Relaxed structures: Pm-3m KZnF3(100) on I4/mmm K2HgO2(001)

1 cell of KZnF3(100) on 1 of K2HgO2(001), with [001] along [010]; the film is strained by −4.4% and −4.4% in the plane and +4.0% along its normal. The learned potential PET-MAD placed the film on the substrate, for up to three pairs of terminations. DFT then relaxed up to 6 Å on each side of the interface, with the rest of the substrate held and the rest of the film rigid, and the same atoms of each slab alone.

The interface (15 F, 3 Hg, 11 K, 6 O and 5 Zn atoms), relaxed in r2SCAN+rVV10:
40
Lattice="3.856 0 0 0 3.856 0 0 0 53.76" pbc="T T F"
K 1.935 1.931 7.242
O 0.008 0.003 7.662
Hg 0.004 0.003 9.637
O 3.851 3.855 11.608
K 1.928 1.928 11.993
K 0 0 14.232
O 1.928 1.928 14.623
Hg 1.928 1.928 16.61
O 1.928 1.928 18.596
K 0 0 18.987
K 1.928 1.928 21.227
O 0.002 0.001 21.614
Hg 3.841 3.854 23.579
O 3.819 3.849 25.542
K 1.897 1.922 25.927
Zn 3.824 3.851 27.642
F 3.824 1.923 27.783
F 1.896 3.852 27.783
K 1.897 1.923 29.842
F 3.824 3.852 29.783
F 3.822 1.924 31.885
F 1.895 3.852 31.884
Zn 3.823 3.852 31.87
K 1.895 1.924 33.962
F 3.823 3.852 33.962
F 3.823 1.924 36.06
F 1.895 3.852 36.06
Zn 3.823 3.852 36.06
K 1.895 1.924 38.158
F 3.823 3.852 38.158
F 3.823 1.924 40.256
F 1.895 3.852 40.256
Zn 3.823 3.852 40.256
K 1.893 1.92 42.328
F 3.821 3.85 42.345
F 3.82 1.923 44.414
F 1.892 3.848 44.415
Zn 3.819 3.852 44.447
K 1.892 1.922 46.406
F 3.818 3.85 46.518

The strained slab of Pm-3m KZnF3(100) alone (15 F, 5 K and 5 Zn atoms), relaxed in r2SCAN+rVV10:
25
Lattice="3.856 0 0 0 3.856 0 0 0 32" pbc="T T F"
F 3.815 1.929 6.569
F 1.889 3.855 6.576
Zn 3.817 0.001 6.67
K 1.891 1.927 8.639
F 3.818 3.854 8.705
F 3.817 1.927 10.784
F 1.891 3.852 10.783
Zn 3.819 3.855 10.795
K 1.893 1.925 12.876
F 3.821 3.853 12.876
F 3.821 1.925 14.973
F 1.893 3.853 14.973
Zn 3.821 3.853 14.973
K 1.893 1.925 17.071
F 3.821 3.853 17.071
F 3.821 1.925 19.169
F 1.893 3.853 19.169
Zn 3.821 3.853 19.169
K 1.892 1.921 21.241
F 3.82 3.851 21.258
F 3.819 1.925 23.328
F 1.89 3.849 23.329
Zn 3.818 3.853 23.36
K 1.891 1.923 25.32
F 3.817 3.851 25.431

The interface (15 F, 3 Hg, 11 K, 6 O and 5 Zn atoms), relaxed in r2SCAN+rVV10:
40
Lattice="3.856 0 0 0 3.856 0 0 0 53.76" pbc="T T F"
K 1.935 1.931 6.897
O 0.008 0.003 7.319
Hg 0.004 0.003 9.293
O 3.851 3.855 11.264
K 1.928 1.928 11.649
K 0 0 13.888
O 1.928 1.928 14.28
Hg 1.928 1.928 16.266
O 1.928 1.928 18.252
K 0 0 18.643
K 1.928 1.928 20.882
O 0 0 21.284
Hg 3.844 3.853 23.252
O 3.832 3.849 25.221
K 1.905 1.922 25.496
F 1.889 1.912 28.01
K 3.818 3.841 28.04
Zn 1.888 1.911 30.073
F 3.816 1.911 30.096
F 1.888 3.839 30.096
F 1.888 1.912 32.172
K 3.816 3.839 32.176
Zn 1.887 1.912 34.256
F 3.816 1.912 34.256
F 1.887 3.84 34.256
F 1.887 1.912 36.354
K 3.816 3.84 36.354
Zn 1.887 1.912 38.452
F 3.816 1.912 38.452
F 1.887 3.84 38.452
F 1.887 1.912 40.55
K 3.816 3.84 40.55
Zn 1.885 1.913 42.63
F 3.813 1.91 42.642
F 1.883 3.841 42.641
F 1.884 1.911 44.719
K 3.812 3.839 44.781
Zn 1.882 1.914 46.754
F 3.811 1.911 46.848
F 1.881 3.841 46.854

The strained slab of Pm-3m KZnF3(100) alone (15 F, 5 K and 5 Zn atoms), relaxed in r2SCAN+rVV10:
25
Lattice="3.856 0 0 0 3.856 0 0 0 32" pbc="T T F"
F 1.879 1.911 6.569
K 3.807 3.84 6.681
Zn 1.881 1.913 8.64
F 3.809 1.909 8.673
F 1.882 3.84 8.674
F 1.883 1.912 10.744
K 3.814 3.838 10.761
Zn 1.886 1.913 12.833
F 3.814 1.913 12.833
F 1.886 3.841 12.833
F 1.886 1.913 14.931
K 3.814 3.841 14.931
Zn 1.886 1.913 17.029
F 3.814 1.913 17.029
F 1.886 3.841 17.029
F 1.886 1.913 19.126
K 3.814 3.841 19.126
Zn 1.883 1.915 21.207
F 3.811 1.912 21.219
F 1.881 3.842 21.218
F 1.883 1.913 23.296
K 3.811 3.841 23.357
Zn 1.881 1.915 25.331
F 3.809 1.913 25.425
F 1.879 3.843 25.431
